Relaxed structures from a DFT study of gaseous IrO2F; name: fluorodioxoiridium

They can include metastable forms and fragments. An ion may have rearranged or come apart. Learned potentials proposed many of the starting structures.

The neutral form of IrO2F (1 F, 1 Ir and 2 O atoms, singlet), relaxed in ωB97X-D3(BJ):
4
pbc="F F F"
Ir -0.092 -0.091 0.044
O 0.552 -1.602 0.327
O -1.625 0.545 0.205
F 1.166 1.148 -0.576

The cation of IrO2F (1 F, 1 Ir and 2 O atoms, charge +1, doublet), relaxed in ωB97X-D3(BJ):
4
pbc="F F F"
Ir -0.058 0.003 0.013
O 0.501 -1.535 0.311
O -1.628 0.383 0.274
F 1.186 1.15 -0.598

The anion of IrO2F (1 F, 1 Ir and 2 O atoms, charge -1, doublet), relaxed in ωB97X-D3(BJ):
4
pbc="F F F"
Ir -0.054 -0.053 0.027
O 0.476 -1.673 0.297
O -1.667 0.503 0.286
F 1.245 1.224 -0.61
